Relaxed surfaces of ZrSi (I41/amd)

Miller indices refer to the conventional cell with roughly a = 3.8 Å, c = 20.0 Å. A slab's termination, or an adsorbate's site, needn't be the most stable one. Unless it was free, the lattice is the bulk crystal's, which may come from another functional.

A (112) slab (16 Si and 16 Zr atoms), relaxed in r2SCAN:
32
Lattice="5.32 0 0 0 10.3133 0 0 0 23.596" pbc="T T F"
Si 5.276 2.54 7.43
Si 4.034 7.696 7.43
Zr 2.665 3.102 7.797
Zr 1.325 8.258 7.797
Si 1.331 0.659 8.121
Si 2.659 5.815 8.121
Zr 4.001 0.031 8.266
Zr 5.309 5.188 8.266
Si 2.636 1.756 10.093
Si 1.354 6.913 10.093
Zr 5.31 2.426 10.232
Zr 4 7.582 10.232
Zr 2.664 4.455 10.757
Zr 1.326 9.611 10.757
Si 5.317 5.084 10.958
Si 3.993 10.24 10.958
Si 5.317 1.113 12.638
Si 3.993 6.27 12.638
Zr 2.664 1.742 12.839
Zr 1.326 6.899 12.839
Zr 5.31 3.771 13.364
Zr 4 8.928 13.364
Si 2.636 4.441 13.503
Si 1.354 9.597 13.503
Zr 5.309 1.009 15.33
Zr 4.001 6.166 15.33
Si 2.659 0.382 15.475
Si 1.331 5.538 15.475
Zr 2.665 3.095 15.799
Zr 1.325 8.252 15.799
Si 5.276 3.657 16.166
Si 4.034 8.814 16.166

A (110) slab (16 Si and 16 Zr atoms), relaxed in r2SCAN:
32
Lattice="5.32 0 0 -2.66 9.9644 0 0 0 24.31" pbc="T T F"
Si 1.275 1.686 7.429
Si 1.385 8.278 7.429
Zr 4.002 1.019 7.631
Zr -1.342 8.945 7.631
Si 2.678 3.31 8.589
Si -0.018 6.654 8.589
Zr 0.018 3.877 8.866
Zr 2.642 6.088 8.866
Zr 1.323 1.044 10.173
Si 3.971 1.731 10.195
Si -1.311 8.233 10.195
Zr 1.337 8.92 10.173
Zr 2.656 3.93 11.445
Zr 0.004 6.034 11.445
Si 0 3.279 11.49
Si 2.66 6.686 11.49
Si 1.33 1.704 12.82
Si 1.33 8.261 12.82
Zr 3.994 1.052 12.865
Zr -1.334 8.912 12.865
Si 2.679 3.251 14.115
Zr 0.007 3.938 14.136
Zr 2.653 6.026 14.136
Si -0.019 6.714 14.115
Zr 1.312 1.105 15.444
Zr 1.348 8.859 15.444
Si 3.972 1.672 15.721
Si -1.312 8.292 15.721
Zr 2.648 3.963 16.679
Zr 0.012 6.001 16.679
Si 0.055 3.296 16.881
Si 2.605 6.668 16.881

A (001) slab (8 Si and 8 Zr atoms), relaxed in r2SCAN:
16
Lattice="3.7618 0 0 0 3.7618 0 0 0 32.8473" pbc="T T F"
Zr 0 0 7.689
Si 1.881 1.881 7.897
Si 0 1.881 9.726
Zr 1.881 0 10.363
Zr 0 1.881 12.491
Si 1.881 0 13.133
Si 1.881 1.881 14.711
Zr 0 0 15.377
Zr 1.881 1.881 17.47
Si 0 0 18.137
Si 1.881 0 19.715
Zr 0 1.881 20.357
Zr 1.881 0 22.484
Si 0 1.881 23.121
Si 0 0 24.951
Zr 1.881 1.881 25.158

A (114) slab (20 Si and 20 Zr atoms), relaxed in r2SCAN:
40
Lattice="5.32 0 0 2.66 11.2956 0 0 0 26.004" pbc="T T F"
Si 2.633 0.493 7.466
Zr 4.006 9.272 7.765
Si 6.658 9.825 7.805
Zr 5.347 0.935 7.964
Si 1.395 5.428 8.592
Zr 2.641 2.849 8.876
Si 5.306 3.491 8.872
Zr 3.997 5.962 9.102
Zr 6.649 7.859 9.896
Si 2.628 10.422 9.897
Zr 5.295 11.034 10.173
Si 3.98 8.401 10.257
Si 4.01 4.131 11.025
Zr 5.322 1.594 11.152
Zr 1.333 4.718 11.34
Si 2.657 2.155 11.489
Si 5.312 9.159 12.183
Zr 3.982 6.58 12.294
Zr 2.659 9.764 12.509
Si 6.649 7.156 12.591
Si 1.329 2.907 13.413
Zr 2.659 0.3 13.495
Zr 3.982 3.483 13.71
Si 5.312 0.905 13.821
Si 2.657 7.908 14.515
Zr 1.333 5.345 14.664
Zr 5.322 8.47 14.852
Si 4.01 5.932 14.979
Si 3.98 1.662 15.747
Zr 2.635 10.325 15.83
Zr 1.329 2.204 16.108
Si 5.288 10.937 16.107
Zr 3.997 4.102 16.902
Si 5.306 6.572 17.132
Zr 2.641 7.215 17.128
Si 1.395 4.635 17.412
Zr 5.347 9.128 18.04
Si 1.338 0.238 18.199
Zr 4.006 0.791 18.239
Si 2.633 9.571 18.538
